Relaxed surfaces of CaBi2O4 (C2/c)

Miller indices refer to the conventional cell with roughly a = 16.8 Å, b = 11.5 Å, c = 12.4 Å, beta = 125.1°. A slab's termination, or an adsorbate's site, needn't be the most stable one. Unless it was free, the lattice is the bulk crystal's, which may come from another functional.

A (10-1) slab (32 Bi, 16 Ca and 64 O atoms), relaxed in r2SCAN:
112
Lattice="11.6395 0 0 0 14.0303 0 0 0 25.7264" pbc="T T F"
O 8.565 2.745 7.609
O 8.894 9.76 7.609
O 6.664 6.418 7.764
O 10.795 13.433 7.764
Bi 6.907 1.784 8.253
Bi 4.782 5.894 8.334
Bi 10.552 8.799 8.253
Bi 1.038 12.909 8.334
Ca 8.27 4.923 8.37
Ca 9.189 11.938 8.37
Ca 10.363 1.517 8.461
Ca 7.096 8.533 8.461
Bi 2.968 2.172 8.674
Bi 0.431 5.341 8.733
Bi 2.852 9.187 8.674
Bi 5.389 12.356 8.733
O 8.214 0.001 8.92
O 1.183 1.095 8.892
O 6.015 3.838 8.85
O 9.246 7.016 8.92
O 4.636 8.11 8.892
O 11.444 10.854 8.85
O 2.126 4.196 9.067
O 3.694 11.211 9.067
O 4.258 0.26 9.288
O 10.672 3.708 9.252
O 1.562 7.275 9.288
O 6.787 10.723 9.252
O 7.274 2.045 10.35
O 4.884 5.694 10.44
O 10.185 9.061 10.35
O 0.935 12.709 10.44
O 3.279 2.284 10.733
O 7.996 5.164 10.657
O 2.541 9.299 10.733
O 9.464 12.179 10.657
O 10.276 1.316 10.827
O 0.112 5.601 10.82
O 7.183 8.331 10.827
O 5.707 12.616 10.82
Bi 8.49 0.193 10.99
Bi 6.25 4.074 10.951
Bi 8.97 7.208 10.99
Bi 11.209 11.089 10.951
Bi 4.706 0.629 11.329
Bi 10.484 3.554 11.339
Bi 1.114 7.644 11.329
Bi 6.975 10.569 11.339
Ca 1.157 0.82 11.387
Ca 2.458 4.401 11.41
Ca 4.662 7.835 11.387
Ca 3.362 11.416 11.41
O 0.704 3.032 12.045
O 5.115 10.047 12.045
O 2.682 6.626 12.152
O 3.138 13.641 12.152
O 3.138 3.943 13.574
O 2.682 10.959 13.574
O 0.704 0.522 13.682
O 5.115 7.537 13.682
Ca 1.157 2.734 14.339
Ca 3.362 6.168 14.316
Ca 4.662 9.749 14.339
Ca 2.458 13.184 14.316
Bi 10.484 0 14.387
Bi 4.706 2.925 14.398
Bi 6.975 7.015 14.387
Bi 1.114 9.94 14.398
Bi 8.49 3.361 14.736
Bi 8.97 10.376 14.736
Bi 11.209 6.495 14.775
Bi 6.25 13.511 14.775
O 10.276 2.238 14.9
O 5.707 4.968 14.907
O 7.183 9.253 14.9
O 0.112 11.983 14.907
O 3.279 1.27 14.993
O 2.541 8.285 14.993
O 9.464 5.405 15.07
O 7.996 12.42 15.07
O 0.935 4.875 15.287
O 4.884 11.89 15.287
O 7.274 1.508 15.376
O 10.185 8.524 15.376
O 4.258 3.294 16.438
O 1.562 10.309 16.438
O 6.787 6.861 16.475
O 10.672 13.876 16.475
O 3.694 6.373 16.659
O 2.126 13.388 16.659
O 1.183 2.459 16.834
O 8.214 3.553 16.806
O 4.636 9.474 16.834
O 9.246 10.568 16.806
O 11.444 6.73 16.876
O 6.015 13.746 16.876
Bi 5.389 5.228 16.993
Bi 0.431 12.244 16.993
Bi 2.968 1.382 17.052
Bi 2.852 8.397 17.052
Ca 10.363 2.036 17.265
Ca 7.096 9.052 17.265
Bi 1.038 4.675 17.393
Ca 9.189 5.646 17.356
Bi 4.782 11.69 17.393
Ca 8.27 12.661 17.356
Bi 6.907 1.77 17.473
Bi 10.552 8.785 17.473
O 10.795 4.151 17.962
O 6.664 11.166 17.962
O 8.565 0.809 18.118
O 8.894 7.824 18.118

A (110) slab (32 Bi, 16 Ca and 64 O atoms), relaxed in r2SCAN:
112
Lattice="10.2247 0 0 4.401 10.8819 0 0 0 32.2451" pbc="T T F"
Bi 5.818 3.536 7.568
O 0.911 0.419 8.063
O 7.709 3.388 8.217
O 5.384 5.452 8.154
Ca 9.614 2.219 8.272
Bi 2.655 1.38 8.615
Bi 3.96 9.557 8.64
Bi 10.775 10.205 8.557
O 8.446 0.277 8.7
O 1.585 3.098 8.953
O 12.106 8.602 8.951
O 9.43 8.482 9.173
Bi 10.66 6.765 9.336
O 5.007 3.119 9.515
Bi 7.192 7.39 9.543
O 8.677 5.953 9.665
Bi 4.301 5.081 10.08
O 6.094 0.042 10.443
O 9.495 2.534 10.431
Ca 7.759 4.077 10.532
O 2.438 1.122 10.684
O 4.236 9.656 10.705
O 6.072 5.887 10.868
Ca 8.366 0.661 11.21
Bi 1.128 2.766 11.286
O 7.459 8.383 11.326
O 10.853 7.031 11.386
Ca 4.927 1.733 11.506
Ca 9.629 9.096 11.695
O 7.039 2.464 12.046
O 3.949 3.836 11.972
Bi 3.295 8.121 12.129
Ca 6.196 10.16 12.132
O 10.514 1.169 12.645
O 12.26 9.756 12.587
O 8.5 4.95 12.684
O 8.496 10.83 12.78
Ca 6.854 6.842 13.027
O 5.067 8.378 13.163
Bi 10.266 5.929 13.273
O 9.265 7.726 13.624
Bi 7.411 3.336 13.894
Bi 4.012 4.065 14.032
O 6.036 4.916 14.122
O 2.629 2.225 14.348
O 5.276 2.374 14.303
O 12.736 7.84 14.412
Bi 3.917 0.563 14.714
Bi 10.736 1.326 14.727
Bi 11.859 9.748 14.748
O 6.222 10.592 14.787
O 13.677 10.582 15.29
O 6.842 7.422 15.401
Ca 4.929 8.718 15.429
O 9.563 5.838 15.5
Bi 8.791 7.784 15.857
Bi 12.459 6.643 16.388
O 11.687 8.59 16.745
Ca 6.097 5.709 16.816
O 4.184 7.005 16.844
O 7.574 3.845 16.955
Bi 6.114 2.219 17.518
Bi 2.708 2.982 17.531
O 4.804 3.835 17.458
Bi 9.392 4.679 17.497
O 8.514 6.587 17.833
O 1.349 1.171 17.942
O 3.996 1.321 17.897
O 4.99 9.511 18.123
Bi 7.014 10.362 18.213
Bi 9.439 0.21 18.352
O 11.985 6.702 18.621
Bi 10.985 8.498 18.972
O 5.96 6.049 19.082
Ca 4.172 7.585 19.218
O 2.53 3.598 19.465
O 6.336 2.376 19.6
O 12.751 9.477 19.561
O 8.99 4.672 19.658
Ca 4.83 4.267 20.113
Bi 7.731 6.307 20.116
O 9.811 1.081 20.199
O 7.077 10.591 20.273
Ca 11.622 5.332 20.55
Ca 1.698 1.813 20.74
O 3.567 6.044 20.919
O 10.398 7.396 20.859
Bi 5.497 0.779 20.96
Ca 8.484 2.885 21.035
O 4.954 8.541 21.377
O 6.791 4.772 21.54
O 4.187 2.424 21.561
Ca 13.492 10.35 21.714
O 7.355 1.012 21.814
O 10.756 3.503 21.802
Bi 6.725 9.347 22.165
O 12.574 8.474 22.58
O 1.618 0.427 22.73
Bi 3.834 7.037 22.702
Bi 10.591 7.662 22.909
O 11.82 5.945 23.072
O 5.04 0.447 23.292
O 9.145 5.826 23.294
O 8.404 3.268 23.545
Bi 3.97 2.166 23.63
Bi 7.067 4.87 23.605
Bi 10.476 4.223 23.689
O 9.141 0.158 24.028
Ca 7.235 1.327 23.973
O 5.642 8.975 24.091
O 5.714 3.127 24.182
Bi 0.807 0.01 24.677

A (11-1) slab (32 Bi, 16 Ca and 64 O atoms), relaxed in r2SCAN:
112
Lattice="10.2247 0 0 -2.224 11.5256 0 0 0 34.0599" pbc="T T F"
O 8.561 5.646 7.663
Bi 0.416 6.101 8.145
Bi 7.478 6.794 8.928
O 8.278 2.513 9.227
O 1.826 7.584 9.315
O -0.794 7.468 9.385
O 0.527 4.754 9.681
Bi 4.001 8.4 9.872
Bi -0.114 2.525 9.971
Bi 0.643 8.982 10.371
O 7.518 5.722 10.669
Ca 7.104 3.441 10.811
O 5.379 9.851 10.833
Bi 3.304 4.792 10.984
O 2.682 9.424 11.124
O 4.231 6.878 11.274
O 9.723 0.75 11.537
Ca -0.448 5.757 11.562
O 9.354 3.425 11.803
O 5.128 4.207 11.787
Bi 7.203 10.015 11.786
O 0.35 7.918 12.086
O 2.661 2.887 12.29
Ca 3.938 11.064 12.269
O 6.867 1.774 12.428
Bi 2.287 0.599 12.531
O 2.035 5.495 12.529
Ca 6.2 6.151 12.618
Ca 2.634 7.712 13.07
O 4.229 0.425 13.173
Bi 8.808 1.702 13.164
O 6.822 8.328 13.164
Ca 4.939 2.642 13.49
O 8.543 6.018 13.496
O 6.254 10.92 13.476
Bi 1.674 3.814 13.924
O 3.755 9.581 13.938
O -0.471 10.445 13.974
Ca -0.82 8.116 14.096
O 1.455 1.545 14.253
O 4.641 6.897 14.393
O 6.25 4.327 14.555
Bi 5.564 8.965 14.73
O 3.498 3.91 14.914
O 1.312 8.218 14.968
Ca 1.944 10.491 15.134
Bi 8.356 4.916 15.198
Bi -1.458 11.274 15.614
Bi 4.931 5.37 15.806
O 4.972 1.026 15.927
O 8.349 9.101 15.987
O 7.067 6.239 16.251
O -0.494 6.406 16.316
Bi 6.974 1.6 16.59
Bi 1.655 7.395 16.828
O 0.289 11.396 16.772
Bi 3.547 1.859 17.232
O 2.69 9.384 17.288
Bi 8.453 7.654 17.469
O 5.696 2.848 17.743
O 8.36 3.015 17.809
O 7.078 0.154 18.072
O 0.23 8.228 18.133
Bi 0.272 3.885 18.254
Bi 4.437 9.506 18.446
Bi 7.071 4.338 18.861
Ca 1.035 10.289 18.926
O 3.891 1.036 19.092
O 1.704 5.344 19.145
Bi 9.863 0.29 19.33
O 9.177 4.927 19.505
O 0.562 2.358 19.666
O 3.748 7.709 19.807
Ca 6.023 1.138 19.964
Bi 3.529 5.441 20.136
O 3.449 10.335 20.086
O -0.777 11.199 20.122
O 6.884 3.237 20.564
Ca 0.263 6.613 20.57
O 6.949 9.86 20.584
O 8.606 0.927 20.896
Bi 6.619 7.552 20.896
O 0.974 8.829 20.887
Ca 2.569 1.542 20.99
Ca 9.228 3.104 21.442
O 3.167 3.76 21.531
Bi 2.915 8.655 21.529
O 8.56 7.481 21.632
O 2.541 6.368 21.77
Ca -0.96 9.716 21.79
O 4.852 1.337 21.974
O 0.074 5.048 22.272
O 6.073 5.829 22.257
Bi 6 10.765 22.273
Ca 5.651 3.498 22.498
O 5.704 8.505 22.523
O 0.972 2.376 22.786
O 0.296 11.356 22.936
Bi 1.898 4.462 23.076
Ca 8.323 5.813 23.249
O 7.824 10.929 23.227
O 7.909 3.533 23.391
Bi 4.559 0.273 23.689
Bi 5.316 6.73 24.088
Bi 1.201 0.855 24.188
O 4.675 4.5 24.378
O 3.376 1.67 24.744
O 5.996 1.786 24.675
O 7.15 6.741 24.833
Bi 7.949 2.46 25.132
Bi 4.786 3.154 25.915
O 6.866 3.609 26.397
